Relaxed surfaces of Co7Ge (Pmm2)

Miller indices refer to the conventional cell with roughly a = 4.0 Å, b = 5.0 Å, c = 4.4 Å. A slab's termination, or an adsorbate's site, needn't be the most stable one. Unless it was free, the lattice is the bulk crystal's, which may come from another functional.

A (100) slab (21 Co and 3 Ge atoms, net moment 36.8 μB), relaxed in r2SCAN with the first 8 atoms held:
24
Lattice="4.346 0 0 0 4.9794 0 0 0 24.1924" pbc="T T F"
Co 1.437 0 11.079
Co 3.611 1.223 11.079
Ge 1.434 2.49 11.079
Co 3.611 3.756 11.079
Co 4.334 0 13.113
Co 2.188 1.235 13.113
Co 0.022 2.49 13.113
Co 2.188 3.745 13.113
Ge 1.449 2.49 6.774
Co 1.479 0 7.1
Co 3.628 1.226 7.105
Co 3.628 3.754 7.105
Co 2.182 1.251 9.025
Co 0.046 2.49 9.038
Co 2.182 3.729 9.025
Co 4.343 0 9.057
Co 1.425 0 15.153
Co 3.607 1.228 15.167
Ge 1.441 2.49 15.152
Co 3.607 3.752 15.167
Co 4.281 0 17.106
Co 2.147 1.197 17.171
Co 4.327 2.49 17.163
Co 2.147 3.782 17.171

A (001) slab (21 Co and 3 Ge atoms, net moment 37.1 μB), relaxed in r2SCAN with the first 8 atoms held:
24
Lattice="4.069 0 0 0 4.9794 0 0 0 25.6467" pbc="T T F"
Co 2.034 0 11.36
Ge 2.034 2.49 11.356
Co 0 1.235 12.111
Co 0 3.745 12.111
Co 2.034 1.223 13.533
Co 2.034 3.756 13.533
Co 0 0 14.256
Co 0 2.49 14.291
Ge 2.034 2.49 6.918
Co 2.034 0 7.161
Co 0 1.236 7.755
Co 0 3.744 7.755
Co 2.034 1.248 9.189
Co 2.034 3.731 9.189
Co 0 0 9.871
Co 0 2.49 9.948
Co 2.034 0 15.717
Ge 2.034 2.49 15.702
Co 0 1.231 16.466
Co 0 3.749 16.466
Co 2.034 1.221 17.924
Co 2.034 3.758 17.924
Co 0 0 18.503
Co 0 2.49 18.521

A (010) slab (21 Co and 3 Ge atoms, net moment 37 μB), relaxed in r2SCAN with the first 8 atoms held:
24
Lattice="4.069 0 0 0 4.346 0 0 0 27.7033" pbc="T T F"
Co 0 2.188 11.989
Co 2.034 3.611 12.001
Co 2.034 1.437 13.224
Co 0 4.334 13.224
Co 2.034 3.611 14.447
Co 0 2.188 14.459
Co 0 0.022 15.714
Ge 2.034 1.434 15.714
Co 0 2.181 7.144
Co 2.034 3.584 7.13
Co 2.034 1.437 8.176
Co 0 4.32 8.174
Co 0 2.169 9.497
Co 2.034 3.601 9.477
Co 0 0.005 10.709
Ge 2.034 1.43 10.729
Co 0 2.188 16.987
Co 2.034 3.613 17.001
Co 2.034 1.44 18.189
Co 0 4.343 18.174
Co 2.034 3.602 19.445
Co 0 2.228 19.457
Co 0 0.114 20.517
Ge 2.034 1.487 20.694
